Relaxed point defects in Li2ZrTeO6 (R3)

Each is one defect in a periodic cell, named by the atoms that it adds and removes. Nearby atoms may have rearranged, and its site needn't be the most stable one. Unless it was free, the lattice is the bulk crystal's, which may come from another functional.

One O vacancy (Li16O47Te8Zr8), relaxed in r2SCAN:
79
Lattice="5.1672 8.9499 0 5.1672 -8.9499 0 0 5.9666 -9.2652" pbc="T T T"
Zr 5.169 -2.983 -9.247
Zr 7.719 1.527 -9.244
Zr 5.094 5.816 -9.148
O 4.486 -1.358 -8.184
O 6.698 0.106 -8.187
O 7.05 3.137 -8.185
O 9.289 4.563 -8.162
O 1.794 5.725 -8.2
O 6.926 5.781 -8.228
O 4.536 7.575 -8.249
O 6.694 9.037 -8.236
O 4.335 10.217 -8.218
O 4.33 1.295 -8.147
O 1.887 3.093 -8.149
O 4.126 4.482 -8.146
Li 2.59 7.456 -7.586
Li 7.762 7.471 -7.587
Li 5.159 11.924 -7.574
Li 5.185 2.936 -7.492
Te 5.176 0.001 -6.99
Te 2.541 4.452 -6.956
Te 7.756 4.49 -6.996
Te 5.182 8.948 -7.015
O 6.116 -1.323 -5.995
O 3.574 -0.156 -5.953
O 5.821 1.479 -5.967
O 8.677 3.171 -5.963
O 6.128 4.351 -6.011
O 3.253 5.931 -5.994
O 8.407 5.957 -5.976
O 6.119 7.64 -5.992
O 3.579 8.767 -6.015
O 5.818 10.408 -5.965
O 3.505 3.17 -5.94
O 0.947 4.317 -5.937
Li 2.578 1.508 -5.459
Li 5.156 -2.978 -5.418
Li 5.153 5.974 -5.396
Li 7.717 1.471 -5.29
Zr 5.203 3.021 -4.602
Zr 10.29 2.962 -4.58
Zr 2.6 7.473 -4.615
Zr 7.733 7.467 -4.62
O 7.057 0.119 -3.673
O 4.333 -1.708 -3.586
O 6.913 2.845 -3.618
O 4.474 4.634 -3.556
O 6.706 6.059 -3.553
O 4.351 7.262 -3.55
O 4.496 -4.336 -3.537
O 6.711 -2.886 -3.542
O 1.943 0.124 -3.513
O 4.175 1.61 -3.492
O 9.21 1.618 -3.492
O 1.739 2.76 -3.543
Li 5.173 -0.043 -3.212
Li 2.591 4.48 -2.974
Li 7.764 4.466 -2.974
Li 5.125 8.985 -2.896
Te 5.18 -2.95 -2.373
Te 5.18 5.979 -2.358
Te 2.62 1.517 -2.35
Te 7.674 1.508 -2.265
O 5.868 -1.443 -1.37
O 8.82 0.139 -1.354
O 6.103 -4.246 -1.321
O 3.594 -3.051 -1.32
O 3.619 0.236 -1.318
O 1.045 1.331 -1.302
O 3.252 3.003 -1.333
O 8.496 3.071 -1.328
O 6.121 4.663 -1.341
O 3.584 5.819 -1.32
O 5.868 7.419 -1.321
Li 5.194 -5.967 -0.816
Li 2.556 -1.455 -0.826
Li 7.801 -1.46 -0.818
Li 5.059 3.219 -0.585
Zr 2.64 -4.456 -0.01
